Relaxed structures from a DFT study of a free-standing 1.58 nm diameter [100] nanowire of PtAl (P213); 66 atoms per repeat

They can include metastable forms, forms that only their symmetry keeps from distorting, and reference structures, such as a clean host or a free molecule. Many lattices were held, and may come from another functional.

A wire (33 Al and 33 Pt atoms), relaxed in PBEsol:
66
Lattice="4.8774 0 0 0 26.9 0 0 -13.45 23.2961" pbc="T F F"
Al 0.763 3.744 5.246
Pt 1.708 6.049 5.246
Al 0.811 8.43 5.2
Pt 1.676 10.714 5.374
Al 4.145 5.989 5.882
Pt 3.208 3.561 6.022
Pt 3.289 8.391 6.014
Al 4.13 10.864 6.029
Al 3.819 1.216 6.198
Pt 0.806 2.663 7.525
Al 1.734 5.075 7.558
Pt 0.733 7.492 7.613
Al 1.697 9.851 7.628
Pt 0.744 12.201 7.65
Al 1.647 0.211 7.762
Pt 4.066 0.321 8.445
Pt 4.168 5.072 8.422
Al 3.184 7.478 8.429
Al 3.198 12.429 8.403
Al 3.182 2.677 8.509
Pt 4.08 9.877 8.518
Al 0.753 3.513 9.965
Pt 1.699 5.96 9.962
Al 0.739 8.378 10.011
Pt 1.657 10.749 10.001
Al 0.652 13.16 9.983
Pt 1.708 1.089 10.082
Pt 3.142 13.114 10.839
Al 4.121 0.969 10.907
Pt 3.205 3.565 10.89
Al 4.135 5.955 10.858
Pt 3.181 8.361 10.896
Al 4.099 10.813 10.906
Pt 0.759 2.669 12.345
Al 1.687 5.059 12.397
Pt 0.732 7.467 12.413
Al 1.666 9.903 12.396
Pt 0.749 12.329 12.409
Al 1.791 0.282 12.54
Al 3.174 2.649 13.289
Pt 4.13 5.083 13.286
Al 3.173 7.48 13.291
Pt 4.103 9.926 13.315
Al 3.189 12.495 13.29
Pt 4.198 0.388 13.367
Al 0.751 3.529 14.791
Pt 1.677 5.962 14.82
Al 0.713 8.38 14.845
Pt 1.685 10.725 14.753
Al 0.702 13.165 14.795
Pt 1.784 1.189 14.907
Pt 3.167 3.65 15.615
Pt 3.191 13.094 15.649
Al 4.223 1.132 15.749
Al 4.15 6.003 15.718
Pt 3.143 8.358 15.672
Al 4.043 10.788 15.754
Pt 0.725 12.084 17.052
Pt 0.73 2.719 17.186
Pt 0.837 7.487 17.26
Al 1.689 5.096 17.391
Al 1.791 9.917 17.43
Al 3.149 2.681 17.948
Pt 4.119 5.072 18.029
Pt 4.202 9.75 17.991
Al 3.246 7.405 18.101

A wire (33 Al and 33 Pt atoms), relaxed in r2SCAN:
66
Lattice="4.8774 0 0 0 26.9 0 0 -13.45 23.2961" pbc="T F F"
Al 0.757 3.742 5.242
Pt 1.701 6.034 5.22
Al 0.804 8.42 5.197
Pt 1.651 10.704 5.336
Al 4.144 5.989 5.87
Pt 3.21 3.542 6.002
Pt 3.284 8.389 5.998
Al 4.114 10.867 6.034
Al 3.826 1.209 6.205
Pt 0.81 2.657 7.521
Al 1.737 5.077 7.54
Pt 0.75 7.508 7.611
Al 1.694 9.884 7.606
Pt 0.742 12.235 7.638
Al 1.64 0.206 7.757
Pt 4.054 0.288 8.431
Pt 4.166 5.075 8.41
Al 3.193 7.486 8.424
Al 3.195 12.448 8.404
Al 3.185 2.663 8.503
Pt 4.072 9.894 8.511
Al 0.758 3.506 9.961
Pt 1.7 5.954 9.959
Al 0.743 8.385 10.007
Pt 1.655 10.754 10.008
Al 0.672 13.169 9.976
Pt 1.699 1.067 10.077
Pt 3.169 13.145 10.831
Al 4.115 0.964 10.902
Pt 3.214 3.554 10.88
Al 4.139 5.952 10.857
Pt 3.19 8.36 10.896
Al 4.096 10.83 10.91
Pt 0.767 2.668 12.35
Al 1.693 5.055 12.4
Pt 0.744 7.472 12.417
Al 1.661 9.911 12.402
Pt 0.761 12.348 12.411
Al 1.785 0.278 12.534
Al 3.18 2.634 13.292
Pt 4.13 5.081 13.284
Al 3.181 7.477 13.297
Pt 4.096 9.939 13.321
Al 3.194 12.502 13.286
Pt 4.186 0.363 13.358
Al 0.763 3.516 14.804
Pt 1.675 5.951 14.833
Pt 1.68 10.725 14.773
Al 0.716 13.161 14.796
Pt 1.777 1.164 14.907
Al 0.716 8.375 14.851
Pt 3.182 3.63 15.622
Pt 3.209 13.132 15.63
Al 4.222 1.138 15.741
Al 4.152 5.994 15.733
Pt 3.156 8.353 15.678
Al 4.035 10.805 15.78
Pt 0.727 12.091 17.076
Pt 0.737 2.705 17.214
Pt 0.831 7.487 17.282
Al 1.683 5.087 17.398
Al 1.767 9.906 17.425
Al 3.153 2.686 17.963
Pt 4.171 9.766 18.025
Pt 4.108 5.084 18.057
Al 3.236 7.412 18.106
